Relaxed structures from a DFT study of C on Si's site near the interface of SiO2 on the polar faces of 4H-SiC

They can include metastable forms and reference structures, such as a clean host or a free molecule. Learned potentials proposed many of the starting structures, and made any amorphous part.

A periodic cell (C183H16O126Si239, charge +2), relaxed in HSE06:
564
Lattice="10.6704 11.089 0 -11.524 11.089 0 -0.8096 0.6209 25.9901" pbc="T T T"
C 4.057 4.634 0.519
C 3.627 15.723 0.513
C 3.166 7.626 0.641
C 2.729 18.713 0.626
C 0.967 5.302 0.737
C -4.948 6.865 0.711
C 6.152 6.864 0.72
C -2.827 9.032 0.717
C 8.268 9.034 0.716
C -3.565 12.136 0.75
C 7.534 12.136 0.749
C -6.591 12.722 0.664
C 4.505 12.724 0.664
C 0.538 16.39 0.737
C 1.886 2.382 0.78
C -1.085 3.053 0.808
C -1.915 6.07 0.816
C 0.181 8.292 0.82
C -5.797 9.818 0.794
C 5.303 9.819 0.799
C -8.783 10.562 0.775
C 2.316 10.562 0.776
C -0.676 11.205 0.783
C 10.422 11.204 0.784
C 1.457 13.471 0.777
C -1.514 14.142 0.808
C -4.495 14.981 0.799
C 6.603 14.981 0.791
C -2.342 17.158 0.82
C -0.25 19.38 0.82
Si 2.75 5.853 1.182
Si -7.897 13.987 1.247
Si 3.197 13.988 1.243
Si 2.32 16.942 1.178
Si -6.23 8.087 1.334
Si 4.873 8.087 1.345
Si -4.067 10.328 1.282
Si 7.031 10.329 1.286
Si -5.791 16.22 1.308
Si 5.304 16.22 1.299
Si 0.605 3.581 1.399
Si -2.363 4.322 1.399
Si -0.229 6.587 1.446
Si -3.249 7.323 1.356
Si 1.893 8.821 1.356
Si -1.119 9.502 1.388
Si -7.066 11.044 1.374
Si 4.031 11.045 1.375
Si -10.067 11.752 1.395
Si 1.029 11.752 1.394
Si -4.93 13.266 1.368
Si 6.167 13.267 1.362
Si 0.176 14.669 1.399
Si -2.79 15.411 1.405
Si -0.657 17.675 1.45
Si -3.674 18.413 1.36
Si 1.463 19.909 1.352
Si -1.547 20.591 1.389
Si -1.895 12.455 1.513
Si 9.204 12.456 1.512
C 2.751 5.846 3.138
C 2.32 16.935 3.133
C -3.225 7.322 3.24
C -6.225 8.075 3.221
C 4.876 8.075 3.232
C 1.905 8.808 3.246
C -4.066 10.316 3.202
C 7.032 10.315 3.207
C 6.166 13.243 3.249
C -7.903 13.99 3.176
C 3.191 13.989 3.172
C -5.798 16.204 3.212
C 5.298 16.203 3.201
C -3.65 18.411 3.248
C 1.475 19.896 3.243
C 0.619 3.612 3.277
C -2.363 4.361 3.272
C -0.222 6.575 3.3
C -1.099 9.524 3.271
C -7.064 11.039 3.254
C 4.034 11.038 3.256
C -10.057 11.759 3.276
C 1.04 11.759 3.274
C -1.925 12.48 3.349
C 9.174 12.479 3.348
C -4.932 13.244 3.254
C 0.19 14.701 3.278
C -2.791 15.45 3.28
C -0.652 17.663 3.305
C -1.528 20.612 3.274
Si 2.342 4.129 3.827
Si 4.447 6.345 3.832
Si -4.51 8.575 3.835
Si 6.59 8.574 3.844
Si 4.88 14.481 3.844
Si 1.912 15.218 3.825
Si 4.018 17.434 3.823
Si 0.211 1.899 3.926
Si -0.653 4.847 3.895
Si -3.663 5.598 3.855
Si 1.497 7.074 3.856
Si -1.519 7.807 3.891
Si -7.494 9.31 3.868
Si 3.606 9.31 3.873
Si 0.617 10.028 3.885
Si -2.374 10.753 3.905
Si 8.724 10.753 3.906
Si -5.355 11.521 3.868
Si 5.743 11.521 3.867
Si -8.34 12.271 3.863
Si 2.757 12.271 3.861
Si -0.218 12.987 3.928
Si -3.228 13.726 3.901
Si 7.87 13.727 3.893
Si -6.215 14.48 3.853
Si -1.082 15.936 3.901
Si -4.088 16.688 3.865
Si 1.067 18.163 3.857
Si -1.945 18.895 3.898
Si 0.189 21.117 3.887
C 2.345 4.13 5.741
C -3.657 5.601 5.748
C 4.455 6.349 5.743
C -4.51 8.57 5.737
C 4.884 14.475 5.746
C 1.916 15.218 5.738
C 4.024 17.437 5.729
C 0.202 1.902 5.801
C -0.654 4.854 5.775
C 1.495 7.076 5.754
C -1.514 7.811 5.774
C 6.591 8.57 5.752
C -7.493 9.309 5.765
C 3.609 9.307 5.773
C 0.622 10.032 5.782
C -2.374 10.758 5.786
C 8.723 10.759 5.791
C -5.355 11.511 5.762
C 5.744 11.51 5.764
C -8.34 12.267 5.768
C 2.758 12.265 5.768
C -0.226 12.988 5.803
C -3.227 13.728 5.785
C 7.87 13.727 5.775
C -6.21 14.477 5.758
C -1.083 15.942 5.783
C -4.082 16.692 5.764
C 1.063 18.165 5.756
C -1.942 18.9 5.786
C 0.191 21.121 5.786
Si 0.642 3.634 6.378
Si -2.37 4.368 6.368
Si 2.763 5.847 6.384
Si -0.216 6.583 6.367
Si -3.235 7.333 6.358
Si -6.214 8.072 6.367
Si 4.886 8.071 6.377
Si 1.907 8.801 6.388
Si -1.088 9.534 6.397
Si -4.083 10.281 6.395
Si 7.016 10.283 6.396
Si -7.06 11.03 6.39
Si 4.038 11.03 6.389
Si -10.041 11.762 6.402
Si 1.055 11.76 6.402
Si -1.945 12.487 6.388
Si 9.154 12.492 6.379
Si -4.938 13.231 6.383
Si 6.157 13.235 6.37
Si -7.91 13.986 6.389
Si 3.186 13.987 6.382
Si 0.214 14.719 6.38
Si -2.796 15.456 6.383
Si -5.793 16.206 6.37
Si 5.301 16.207 6.354
Si 2.336 16.937 6.379
Si -0.645 17.669 6.378
Si -3.659 18.421 6.373
Si 1.48 19.89 6.389
Si -1.516 20.623 6.405
C -2.364 4.366 8.25
C -5.371 5.121 8.24
C -0.209 6.588 8.247
C -3.235 7.339 8.236
C 0.649 3.635 8.259
C 2.763 5.846 8.288
C -6.211 8.071 8.264
C 4.893 8.072 8.291
C -9.191 8.802 8.283
C 1.911 8.801 8.285
C -1.083 9.54 8.284
C -4.082 10.285 8.289
C 7.018 10.292 8.303
C -7.062 11.027 8.29
C 4.04 11.027 8.298
C -10.043 11.765 8.295
C 1.057 11.762 8.295
C -1.945 12.485 8.262
C 9.155 12.491 8.255
C -4.941 13.221 8.269
C 6.154 13.228 8.257
C -7.907 13.98 8.292
C 3.189 13.98 8.285
C 0.22 14.719 8.26
C -2.792 15.456 8.271
C -5.794 16.21 8.263
C 2.334 16.936 8.279
C -0.643 17.674 8.263
C -3.662 18.432 8.265
C -1.518 20.629 8.303
Si -1.053 3.118 8.839
Si -1.933 6.124 8.818
Si -4.529 14.949 8.846
Si 6.567 14.961 8.825
Si -2.364 17.212 8.85
Si 1.053 5.352 8.905
Si -4.933 6.841 8.881
Si -7.907 7.571 8.912
Si 3.186 7.569 8.91
Si 0.198 8.305 8.896
Si -2.8 9.052 8.898
Si -5.787 9.789 8.918
Si 5.314 9.797 8.916
Si -8.762 10.527 8.912
Si 2.333 10.527 8.911
Si -11.757 11.277 8.9
Si -0.661 11.269 8.904
Si -3.647 12.01 8.916
Si 7.453 12.032 8.891
Si -6.638 12.744 8.941
Si 4.458 12.752 8.931
Si -9.61 13.496 8.921
Si 1.486 13.494 8.918
Si -1.48 14.198 8.85
Si -7.487 15.7 8.921
Si 3.61 15.704 8.909
Si 0.632 16.435 8.904
Si -5.353 17.923 8.904
Si -0.224 19.393 8.9
Si -3.231 20.142 8.916
C -1.039 3.105 10.704
C -1.931 6.128 10.668
C -1.466 14.185 10.712
C -4.538 14.939 10.701
C 6.56 14.953 10.678
C -2.373 17.227 10.718
C 1.054 5.346 10.816
C -4.93 6.839 10.778
C -7.904 7.572 10.82
C 3.194 7.57 10.828
C 0.2 8.298 10.79
C -2.797 9.049 10.793
C -5.785 9.788 10.823
C -8.769 10.527 10.802
C 2.337 10.524 10.805
C -11.764 11.284 10.795
C -0.66 11.274 10.797
C -3.64 12.013 10.828
C 7.458 12.048 10.807
C -9.612 13.504 10.83
C 1.489 13.498 10.826
C -7.48 15.7 10.834
C 3.617 15.701 10.818
C 0.635 16.426 10.809
C -5.353 17.926 10.829
C -0.234 19.386 10.794
C 5.327 9.802 10.866
C -6.64 12.741 10.873
C 4.459 12.747 10.868
C -3.245 20.155 10.859
Si -2.361 4.366 11.083
Si -2.789 15.439 11.105
Si -1.496 1.446 11.433
Si 0.609 3.626 11.449
Si -5.324 5.108 11.378
Si 2.761 5.834 11.447
Si -0.256 6.565 11.389
Si -3.214 7.306 11.379
Si 4.894 8.065 11.412
Si -9.197 8.804 11.415
Si 1.894 8.803 11.411
Si -1.082 9.544 11.389
Si -4.074 10.281 11.437
Si 7.029 10.345 11.366
Si -10.045 11.77 11.399
Si 1.049 11.767 11.399
Si -1.93 12.511 11.449
Si 6.176 13.286 11.431
Si 0.185 14.707 11.449
Si -5.75 16.17 11.408
Si 2.345 16.935 11.444
Si -0.665 17.641 11.383
Si -1.496 20.643 11.376
Si -6.194 8.068 11.458
Si -7.071 10.998 11.476
Si 4.016 11.016 11.469
Si -4.914 13.248 11.457
Si -7.919 13.988 11.502
Si 3.175 14 11.492
Si -3.652 18.401 11.457
C -2.354 4.342 12.808
C -2.767 15.39 12.829
O 7.073 10.63 13.166
C -1.541 20.649 13.244
C -5.272 5.094 13.256
C -0.284 6.53 13.291
C -3.194 7.27 13.273
C 1.882 8.789 13.29
C -1.074 9.549 13.258
C -4.072 10.274 13.325
C -10.053 11.768 13.257
C 1.071 11.755 13.257
C -5.696 16.154 13.295
C 2.378 16.941 13.347
C -0.655 17.578 13.273
C 1.438 19.887 13.292
C -1.52 1.456 13.431
C 0.554 3.62 13.401
C 2.759 5.834 13.351
C 4.861 7.998 13.405
C -6.179 8.061 13.398
C -7.078 10.975 13.396
C 4.063 10.968 13.402
C -1.921 12.516 13.426
C -4.893 13.251 13.393
C 6.196 13.3 13.377
C 0.155 14.698 13.401
C -3.532 18.265 13.425
C -7.941 14.004 13.468
C 3.165 14.011 13.458
Si -0.902 4.797 13.839
Si -3.455 5.446 13.781
Si -1.502 7.811 13.841
Si -1.306 15.843 13.846
Si -3.857 16.431 13.85
Si -1.803 18.868 13.819
Si -2.736 2.906 13.879
Si 4.497 6.193 13.944
Si -6.532 6.307 13.913
Si 1.411 7.06 13.896
Si 0.612 10.044 13.88
Si -10.482 10.059 13.882
Si -2.363 10.758 13.93
Si 8.732 10.801 13.875
Si 5.731 11.609 13.949
Si -3.144 13.921 13.88
Si 1.032 18.148 13.889
Si 0.232 1.877 13.992
Si 2.229 4.173 14.048
C 6.074 8.158 14.008
Si -4.432 8.524 13.957
Si -7.543 9.217 14.034
Si -5.353 11.501 13.968
Si -8.359 12.226 13.955
Si 2.739 12.246 13.962
Si -0.186 12.949 13.988
Si -6.171 14.474 13.981
Si 4.917 14.537 13.957
Si 1.827 15.286 14.04
Si 3.501 9.246 14.066
C -4.291 19.149 14.532
C -2.375 4.416 15.129
C -2.766 15.424 15.154
H 1.267 7.142 15.343
H 0.85 18.215 15.332
O 8.457 10.383 15.426
O -1.82 19.027 15.446
O -6.296 6.17 15.537
O -1.554 7.932 15.468
O -10.477 10.233 15.523
O 0.682 10.203 15.52
O 5.766 11.404 15.535
O 0.43 1.67 15.648
O 4.731 6.127 15.562
O -4.102 8.548 15.583
O -7.782 8.936 15.646
O -2.355 10.494 15.557
O -5.474 11.503 15.579
O -8.574 12.1 15.579
O 2.541 12.087 15.584
O 0.021 12.739 15.643
O -6.013 14.708 15.608
O 5.092 14.728 15.582
O 1.563 15.575 15.649
O 1.967 4.477 15.656
O 3.336 8.92 15.661
Si -3.111 19.898 15.873
Si -2.609 8.985 16.128
H -2.393 4.453 16.213
Si -9.996 11.639 16.218
Si 1.107 11.621 16.218
H -2.777 15.451 16.239
Si -6.371 15.977 16.545
Si 4.762 16.017 16.512
H -0.656 1.816 17.138
Si 2.364 5.11 17.107
O 2.4 6.73 17.095
Si -8.03 8.243 17.111
Si 3.052 8.215 17.133
Si -5.315 11.799 17.147
Si 5.813 11.762 17.131
H -1.132 12.853 17.098
Si 1.969 16.226 17.09
O 2.001 17.839 17.075
O -4.083 12.823 17.316
O 7.044 12.78 17.303
O -7.682 15.632 17.41
O 3.452 15.668 17.384
O -3.209 19.794 17.435
O -4.822 5.287 17.639
O -2.347 8.913 17.692
O -6.651 12.508 17.74
O 4.47 12.506 17.655
O -5.294 16.383 17.668
O 4.522 8.124 17.781
O -6.579 8.171 17.798
O -9.855 11.509 17.809
O 1.218 11.48 17.813
O -1.082 1.5 17.942
O 6.008 10.325 17.857
O -5.033 10.368 17.856
O -1.518 12.605 17.945
O -9.03 9.105 18.044
O 2.089 9.099 18.074
O 1.48 4.55 18.333
O 1.083 15.672 18.319
Si -2.933 13.205 18.385
Si 8.179 13.209 18.379
O -2.389 3.742 18.47
O -2.841 14.828 18.496
Si -5.522 9.038 18.644
O -2.153 6.441 18.695
Si 5.509 9.016 18.69
O -2.647 17.516 18.676
Si -2.713 7.947 18.932
Si -9.598 10.336 18.93
Si 1.448 10.314 18.945
Si -3.261 19.001 18.851
O -4.324 8.028 19.028
Si -6.974 13.271 19.139
Si 4.131 13.27 19.062
Si -5.212 4.996 19.229
O 2.58 13.687 19.213
O -4.84 19.107 19.175
O -8.531 13.67 19.278
O 5.089 14.518 19.317
Si -5.665 16.099 19.271
O -6.042 14.541 19.378
Si -2.399 5.03 19.464
Si -2.851 16.113 19.481
O 0.033 9.99 19.629
Si 1.473 14.781 19.634
O -0.341 21.168 19.642
Si 1.882 3.676 19.661
H 4.396 16.952 19.728
O -3.363 12.511 19.778
O 7.732 12.526 19.77
H -6.722 16.976 19.763
O -6.217 9.53 19.999
O 4.742 9.513 19.993
O -2.462 19.756 19.999
O -3.873 5.172 20.116
O -8.559 10.649 20.145
O -4.317 16.272 20.146
O 0.537 2.956 20.196
O 2.45 10.685 20.179
O 4.533 12.208 20.196
O 0.122 14.069 20.166
O -2.059 8.55 20.263
O -6.542 12.231 20.283
O -1.305 4.798 20.617
O -1.732 15.905 20.614
Si -7.016 10.746 20.675
Si 4.005 10.769 20.669
Si -1.455 20.771 20.735
Si -1.022 9.655 20.811
O 2.43 4.632 20.875
O 2.026 15.715 20.866
Si -0.511 3.556 21.291
O -1.867 10.939 21.306
O 9.203 10.93 21.286
Si -2.853 12.225 21.28
Si 8.23 12.226 21.274
Si -0.926 14.655 21.27
O -1.554 2.418 21.729
O -1.966 13.517 21.712
O 0.628 17.753 21.744
O 1.056 6.672 21.765
O -0.741 20.023 21.976
O -0.23 8.991 22.056
Si 1.651 5.221 22.179
O -6.566 10.665 22.226
O 4.489 10.716 22.208
O -4.172 12.019 22.215
O 6.904 12.018 22.195
Si 1.237 16.309 22.163
O 0.41 4.19 22.482
O -0.003 15.276 22.465
Si -0.244 18.696 22.728
Si 0.204 7.618 22.763
Si -5.47 11.524 23.075
Si 5.611 11.531 23.066
O -1.118 6.781 23.223
O -1.551 17.851 23.214
O 2.53 5.471 23.514
O 2.104 16.573 23.504
O -6.309 12.65 23.84
O 4.8 12.661 23.854
O 1.156 7.911 24.045
O 0.709 19.036 23.999
O -2.269 4.463 24.134
O -2.698 15.548 24.134
O 3.694 14.789 24.247
O -1.338 2.037 24.342
O -6.028 5.997 24.326
O -7.174 8.184 24.281
O 3.936 8.195 24.292
O -4.428 8.251 24.305
O 6.153 10.639 24.285
O -4.929 10.658 24.313
O -1.779 13.12 24.339
O -7.387 14.789 24.253
O -6.456 17.088 24.33
O -4.847 19.333 24.312
O -8.717 10.126 24.353
O 2.373 10.118 24.354
O -2.385 10.375 24.364
O -11.102 11.248 24.355
O -0.004 11.256 24.357
O -8.902 12.681 24.392
O 2.201 12.673 24.388
O -2.822 21.476 24.361
Si -1.506 5.877 24.496
Si -1.934 16.96 24.497
Si -7.845 16.259 24.621
Si 3.248 16.263 24.614
Si -5.789 7.519 24.833
Si 5.314 7.518 24.842
Si -8.672 8.567 24.76
Si 2.438 8.564 24.78
Si 7.308 9.677 24.849
Si -7.443 13.291 24.767
Si 3.652 13.294 24.769
Si -3.784 9.674 24.853
Si -9.601 11.329 24.923
Si 1.496 11.326 24.923
Si -1.47 11.631 24.91
Si 9.629 11.633 24.91
Si -2.3 3.123 25.074
Si -2.734 14.21 25.074
O -0.1 5.665 25.318
O -0.524 16.761 25.316
O -2.539 6.771 25.376
O -4.086 13.236 25.366
O 7.024 13.228 25.365
O -2.965 17.854 25.379
H 0.995 3.012 25.675
H -0.647 8.869 25.716
H 4.464 10.45 25.696
H -6.637 10.454 25.691
H 0.563 14.1 25.673
H -5.275 15.589 25.694
H 5.823 15.588 25.687
H -1.08 19.954 25.716
